Relaxed structures from a DFT study of one Na atom on free-standing monolayer GaSe with one Se vacancy in the upper face

They can include metastable forms and reference structures, such as a clean host or a free molecule. Learned potentials proposed many of the starting structures, and made any amorphous part.

A slab (Ga32NaSe31, net moment 1 μB), relaxed in r2SCAN+rVV10:
64
Lattice="15.0029 0 0 -7.5014 12.9929 0 0 0 19" pbc="T T F"
Se 7.48 12.957 6.36
Se 5.562 9.706 6.493
Se 9.39 9.704 6.5
Se 3.722 0.016 6.581
Se 7.488 0.023 6.645
Se 11.254 0.01 6.606
Se 5.603 3.241 6.61
Se 9.372 3.238 6.614
Se -1.87 3.252 6.6
Se 1.836 3.279 6.563
Se -0.021 6.526 6.589
Se 3.719 6.488 6.597
Se 7.483 6.469 6.587
Se 11.25 6.479 6.603
Se -1.886 9.762 6.568
Se 1.852 9.765 6.579
Ga 7.472 10.815 7.579
Ga 13.211 1.039 7.709
Ga 1.763 1.065 7.653
Ga 3.711 4.319 7.747
Ga -1.892 7.606 7.743
Ga 1.854 7.605 7.744
Ga 5.606 7.583 7.716
Ga 9.36 7.576 7.712
Ga -3.784 10.824 7.691
Ga 3.748 10.822 7.726
Ga 5.578 1.08 7.766
Ga 9.396 1.081 7.785
Ga 7.489 4.312 7.762
Ga 11.258 4.311 7.763
Ga -0.016 4.364 7.76
Ga -0.019 10.83 7.755
Ga 7.421 11.008 10.023
Ga 13.634 1.04 10.14
Ga 1.326 1.136 10.065
Ga 9.344 7.538 10.146
Ga 5.62 7.582 10.148
Ga -3.817 10.856 10.116
Ga 5.556 1.106 10.202
Ga 9.477 1.083 10.217
Ga 3.708 4.325 10.177
Ga 7.495 4.295 10.196
Ga 11.273 4.304 10.193
Ga -0.023 4.419 10.199
Ga -1.905 7.637 10.176
Ga 1.863 7.637 10.176
Ga -0.019 10.852 10.185
Ga 3.782 10.86 10.158
Se 3.459 0.057 11.19
Se 9.289 9.77 11.224
Se 7.491 0.024 11.333
Se 11.5 0.038 11.257
Se -1.836 3.236 11.328
Se 1.819 3.264 11.322
Se 3.732 6.514 11.314
Se 7.479 6.479 11.326
Se 11.239 6.507 11.323
Se -0.023 6.586 11.35
Se -1.941 9.816 11.327
Se 1.885 9.806 11.335
Se 5.659 9.761 11.279
Se 9.39 3.245 11.37
Se 5.586 3.254 11.363
Na -6.484 12.258 12.64

A slab (Ga32NaSe31, net moment 1 μB), relaxed in r2SCAN+rVV10:
64
Lattice="15.0029 0 0 -7.5014 12.9929 0 0 0 19" pbc="T T F"
Se 7.478 12.97 6.368
Se -1.859 3.308 6.547
Se -5.558 9.716 6.543
Se 11.233 0.011 6.565
Se 9.369 3.251 6.634
Se -3.729 6.501 6.627
Se 0.029 6.512 6.621
Se 7.506 6.476 6.633
Se 1.891 9.748 6.599
Se 5.629 9.709 6.561
Se -1.842 9.752 6.62
Se 7.485 0.011 6.668
Se 1.861 3.215 6.68
Se 5.609 3.232 6.659
Se 3.756 6.466 6.666
Se -3.781 12.988 6.678
Ga 13.178 1.093 7.616
Ga 7.541 10.849 7.612
Ga 3.778 10.836 7.71
Ga 1.743 0.999 7.779
Ga 5.592 1.075 7.834
Ga 9.393 1.081 7.774
Ga 3.732 4.297 7.833
Ga 7.487 4.316 7.802
Ga 11.271 4.325 7.756
Ga -0.004 4.35 7.791
Ga -1.846 7.59 7.777
Ga 1.892 7.596 7.788
Ga 5.637 7.582 7.772
Ga 9.387 7.587 7.755
Ga -3.731 10.804 7.788
Ga 0.028 10.822 7.788
Ga 13.492 1.203 10.049
Ga 7.783 11.067 10.046
Ga 3.84 10.87 10.133
Ga 1.247 0.723 10.178
Ga 9.405 1.115 10.209
Ga 7.47 4.304 10.236
Ga 11.261 4.335 10.187
Ga 0.027 4.365 10.227
Ga -1.832 7.6 10.211
Ga 1.918 7.617 10.22
Ga 5.672 7.573 10.207
Ga 9.389 7.574 10.186
Ga -3.706 10.825 10.225
Ga 0.058 10.836 10.22
Ga 5.528 1.062 10.264
Ga 3.691 4.25 10.264
Se 11.483 0.074 11.213
Se 5.807 9.885 11.214
Se 1.782 3.091 11.315
Se -3.726 6.505 11.343
Se -5.593 9.73 11.348
Se -3.937 12.982 11.313
Se 7.521 0.009 11.369
Se 5.601 3.227 11.425
Se -1.865 3.278 11.352
Se 9.39 3.26 11.377
Se 0.045 6.536 11.384
Se 3.773 6.498 11.37
Se 7.524 6.489 11.375
Se -1.817 9.758 11.384
Se 1.987 9.804 11.359
Na 6.506 12.401 12.633

A slab (Ga32NaSe31, net moment 1 μB), relaxed in r2SCAN+rVV10:
64
Lattice="15.0029 0 0 -7.5014 12.9929 0 0 0 19" pbc="T T F"
Se -7.449 12.974 6.229
Se 1.871 3.302 6.422
Se 5.59 9.728 6.446
Se 9.38 9.711 6.446
Se -3.713 12.986 6.418
Se 7.518 0.002 6.525
Se 11.282 0 6.549
Se -1.855 3.221 6.521
Se 5.639 3.249 6.5
Se 9.392 3.227 6.525
Se -0.022 6.503 6.489
Se 3.737 6.506 6.494
Se 7.501 6.477 6.501
Se 11.245 6.461 6.538
Se -1.892 9.738 6.478
Se 1.841 9.743 6.473
Ga 1.862 1.084 7.497
Ga 7.495 10.877 7.513
Ga 13.276 1.007 7.612
Ga 5.613 1.075 7.642
Ga 3.741 4.328 7.625
Ga 1.849 7.586 7.642
Ga 5.623 7.585 7.624
Ga -3.772 10.835 7.603
Ga 3.726 10.801 7.633
Ga 9.398 1.069 7.693
Ga 0.01 4.339 7.655
Ga 7.516 4.316 7.668
Ga 11.277 4.286 7.69
Ga -1.887 7.585 7.658
Ga 9.368 7.579 7.653
Ga -0.025 10.817 7.652
Ga 1.591 1.172 9.949
Ga 13.902 0.786 9.972
Ga -3.848 10.878 10.031
Ga 7.32 11.112 9.961
Ga 5.533 1.086 10.075
Ga 9.379 1.074 10.125
Ga 11.312 4.234 10.121
Ga -0.006 4.346 10.093
Ga 3.744 4.327 10.056
Ga 7.523 4.306 10.101
Ga 5.617 7.521 10.055
Ga -1.918 7.601 10.088
Ga 1.829 7.588 10.077
Ga 9.331 7.615 10.085
Ga -0.069 10.826 10.085
Ga 3.675 10.814 10.058
Se 11.387 0 11.102
Se 3.527 0.062 11.136
Se 9.209 9.883 11.133
Se 13.234 3.059 11.172
Se 5.613 3.249 11.234
Se 1.878 3.269 11.224
Se 3.723 6.499 11.222
Se 11.227 6.481 11.228
Se 5.591 9.734 11.164
Se -1.982 9.784 11.227
Se -0.063 12.991 11.241
Se 9.394 3.226 11.292
Se -0.042 6.518 11.251
Se 7.486 6.488 11.252
Se 1.813 9.747 11.25
Na 6.017 12.122 12.771

A slab (Ga32NaSe31, net moment 1 μB), relaxed in r2SCAN+rVV10:
64
Lattice="15.0029 0 0 -7.5014 12.9929 0 0 0 19" pbc="T T F"
Na 0 2.228 6.169
Se -5.58 9.695 7.934
Se 5.576 9.696 7.933
Se 7.5 12.927 7.897
Se -3.733 6.475 8.044
Se 3.729 6.475 8.042
Se 7.5 6.465 8.026
Se -1.871 9.753 8.033
Se 1.867 9.753 8.03
Se 3.723 0.006 8.07
Se 7.5 0.015 8.095
Se 11.276 0.006 8.068
Se -1.854 3.234 8.146
Se 1.85 3.234 8.146
Se 5.616 3.229 8.054
Se 9.383 3.23 8.054
Se -0.002 6.499 8.055
Ga 7.5 10.703 9.107
Ga 5.597 1.071 9.246
Ga 9.403 1.071 9.244
Ga 3.786 4.342 9.238
Ga 7.5 4.311 9.208
Ga 11.213 4.341 9.238
Ga -1.877 7.599 9.211
Ga 1.873 7.599 9.209
Ga 5.623 7.576 9.164
Ga 9.376 7.576 9.166
Ga -3.771 10.805 9.186
Ga -0.001 10.823 9.216
Ga 3.766 10.805 9.184
Ga 1.796 0.987 9.268
Ga 13.204 0.987 9.267
Ga -0.002 4.388 9.309
Ga 7.499 4.296 11.641
Ga -1.884 7.631 11.646
Ga 1.88 7.63 11.643
Ga 5.642 7.601 11.598
Ga 9.357 7.602 11.6
Ga -0.002 10.848 11.645
Ga -3.818 10.855 11.62
Ga 3.814 10.854 11.618
Ga 7.499 11.032 11.561
Ga 1.329 1.009 11.688
Ga 13.67 1.008 11.686
Ga 5.512 1.073 11.678
Ga 9.487 1.073 11.677
Ga 3.715 4.309 11.669
Ga 11.284 4.31 11.669
Ga -0.002 4.406 11.739
Se 3.499 0.027 12.727
Se 11.5 0.027 12.726
Se 5.686 9.77 12.735
Se 9.312 9.77 12.737
Se 7.5 0.022 12.777
Se -1.842 3.238 12.81
Se 1.838 3.239 12.81
Se 5.605 3.245 12.814
Se 9.394 3.244 12.813
Se -3.759 6.517 12.766
Se 3.755 6.517 12.764
Se 7.499 6.484 12.752
Se -0.001 6.592 12.831
Se -1.912 9.803 12.783
Se 1.909 9.802 12.781

A slab (Ga32NaSe31, net moment 1 μB), relaxed in r2SCAN+rVV10:
64
Lattice="15.0029 0 0 -7.5014 12.9929 0 0 0 19" pbc="T T F"
Na 7.499 10.714 6.12
Se -7.45 12.951 7.949
Se 3.791 0.004 8.022
Se 1.873 3.296 8.017
Se 7.529 0.007 8.109
Se -1.848 3.203 8.143
Se 9.405 3.233 8.107
Se 5.643 3.252 8.081
Se -0.016 6.505 8.086
Se 3.748 6.51 8.092
Se 7.508 6.48 8.095
Se 11.253 6.468 8.129
Se -1.888 9.747 8.072
Se 5.612 9.743 8.134
Se 9.367 9.725 8.138
Se 1.862 9.751 8.084
Se 3.789 12.989 8.143
Ga 1.906 1.113 9.169
Ga 5.635 1.085 9.239
Ga 3.745 4.324 9.223
Ga -3.726 10.868 9.237
Ga 13.226 1.018 9.313
Ga 9.404 1.079 9.292
Ga 0.018 4.341 9.266
Ga 7.524 4.303 9.259
Ga 11.282 4.291 9.296
Ga 5.632 7.545 9.264
Ga 9.376 7.535 9.286
Ga -1.878 7.59 9.262
Ga 1.855 7.588 9.251
Ga -0.016 10.827 9.252
Ga 3.701 10.835 9.298
Ga 7.492 10.875 9.349
Ga 1.547 1.149 11.617
Ga 13.778 0.713 11.703
Ga 5.555 1.087 11.673
Ga 9.468 1.056 11.723
Ga 11.324 4.246 11.727
Ga -0.006 4.345 11.702
Ga 3.742 4.324 11.655
Ga 7.535 4.311 11.693
Ga -1.909 7.612 11.693
Ga 1.839 7.594 11.685
Ga 5.625 7.587 11.695
Ga 9.334 7.636 11.718
Ga -0.053 10.836 11.685
Ga 3.717 10.825 11.737
Ga -3.847 10.887 11.666
Ga 7.269 11.152 11.782
Se 3.555 0.073 12.744
Se 7.478 0.012 12.814
Se -1.771 3.083 12.785
Se 1.879 3.277 12.834
Se 5.623 3.254 12.817
Se -0.037 6.524 12.844
Se 3.73 6.497 12.808
Se 7.491 6.487 12.846
Se 11.237 6.494 12.827
Se -1.966 9.794 12.825
Se 9.233 9.883 12.783
Se 3.917 12.991 12.789
Se 9.404 3.227 12.869
Se 5.572 9.72 12.88
Se 1.813 9.751 12.852

A slab (Ga32NaSe31, net moment 1 μB), relaxed in r2SCAN+rVV10:
64
Lattice="15.0029 0 0 -7.5014 12.9929 0 0 0 19" pbc="T T F"
Na 5.5 11.842 6.146
Se 7.453 12.963 7.917
Se -1.87 3.282 8.03
Se -5.592 9.73 8.024
Se 7.468 0.007 8.103
Se 11.223 0.007 8.111
Se 1.847 3.213 8.128
Se 5.598 3.233 8.093
Se 9.361 3.254 8.071
Se -3.742 6.5 8.078
Se 0.014 6.508 8.073
Se 3.738 6.465 8.101
Se 7.497 6.48 8.07
Se 5.612 9.714 8.103
Se -1.86 9.753 8.07
Se 1.888 9.754 8.071
Se -3.796 12.989 8.127
Ga 13.167 1.119 9.221
Ga 7.475 4.316 9.242
Ga 11.258 4.327 9.223
Ga -1.86 7.591 9.236
Ga 9.377 7.586 9.221
Ga 7.552 10.836 9.213
Ga 1.791 1.034 9.304
Ga 5.58 1.078 9.279
Ga 9.318 1.114 9.257
Ga 3.723 4.295 9.279
Ga -0.014 4.35 9.261
Ga 5.621 7.514 9.254
Ga 1.875 7.586 9.25
Ga -3.743 10.807 9.258
Ga 0.004 10.824 9.25
Ga 3.731 10.816 9.276
Ga 1.203 0.708 11.686
Ga 5.519 1.06 11.711
Ga 9.446 1.09 11.69
Ga 13.495 1.152 11.666
Ga 3.678 4.256 11.711
Ga 7.465 4.311 11.676
Ga 11.262 4.327 11.654
Ga 0.008 4.356 11.698
Ga -1.845 7.601 11.669
Ga 1.905 7.618 11.684
Ga 5.664 7.636 11.688
Ga 9.377 7.591 11.651
Ga -3.731 10.826 11.695
Ga 0.045 10.837 11.684
Ga 3.84 10.88 11.694
Ga 7.733 11.101 11.66
Se 11.453 0.076 12.748
Se 5.787 9.876 12.749
Se 7.513 0.015 12.809
Se 1.78 3.098 12.766
Se -1.875 3.295 12.844
Se 9.377 3.261 12.816
Se -3.738 6.506 12.79
Se 0.032 6.536 12.835
Se 3.768 6.503 12.809
Se 7.51 6.491 12.813
Se -5.589 9.724 12.841
Se -1.831 9.759 12.835
Se 1.952 9.792 12.836
Se -3.941 12.989 12.762
Se 5.595 3.232 12.854

A slab (Ga32NaSe31, net moment 1 μB), relaxed in r2SCAN+rVV10:
64
Lattice="15.0029 0 0 -7.5014 12.9929 0 0 0 19" pbc="T T F"
Se -1.875 3.388 6.988
Se -5.507 9.676 6.987
Se 7.442 12.959 7.036
Se 9.356 3.248 7.144
Se 7.49 6.481 7.144
Se 1.805 9.706 7.052
Se 7.469 0 7.181
Se 1.84 3.219 7.201
Se 5.593 3.231 7.178
Se -3.748 6.499 7.161
Se 0.01 6.51 7.152
Se 3.733 6.472 7.179
Se -1.861 9.749 7.153
Se 5.61 9.741 7.24
Se -3.795 12.98 7.202
Se 3.739 12.984 7.24
Ga 13.165 1.318 8.2
Ga 7.722 10.744 8.198
Ga 1.764 1.02 8.343
Ga 9.343 1.096 8.325
Ga 7.477 4.318 8.318
Ga 11.249 4.324 8.28
Ga -0.02 4.355 8.319
Ga 5.619 7.546 8.325
Ga -1.864 7.587 8.31
Ga 1.87 7.584 8.318
Ga 9.368 7.582 8.28
Ga 3.566 10.723 8.298
Ga -3.743 10.8 8.319
Ga -0.001 10.823 8.319
Ga 5.582 1.07 8.353
Ga 3.716 4.302 8.352
Na 5.673 11.939 9.479
Ga 1.284 0.746 10.734
Ga 9.407 1.099 10.745
Ga 13.544 1.357 10.72
Ga 11.249 4.316 10.719
Ga -1.856 7.592 10.738
Ga 5.654 7.599 10.744
Ga 9.362 7.585 10.719
Ga 7.943 11.049 10.72
Ga 5.524 1.057 10.784
Ga 3.676 4.26 10.783
Ga 7.465 4.311 10.754
Ga 0 4.362 10.767
Ga 1.891 7.601 10.761
Ga -3.726 10.815 10.767
Ga 0.025 10.833 10.762
Ga 3.638 10.764 10.79
Se 11.449 0.055 11.707
Se 5.77 9.888 11.707
Se 11.251 6.496 11.847
Se -3.93 12.977 11.85
Se 7.503 0.004 11.899
Se 1.772 3.107 11.85
Se 5.59 3.229 11.931
Se 9.374 3.258 11.901
Se 0.019 6.527 11.909
Se 3.753 6.498 11.898
Se 7.507 6.491 11.9
Se -1.842 9.749 11.909
Se -1.889 3.362 11.992
Se -5.536 9.676 11.992
Se 1.856 9.735 12.013
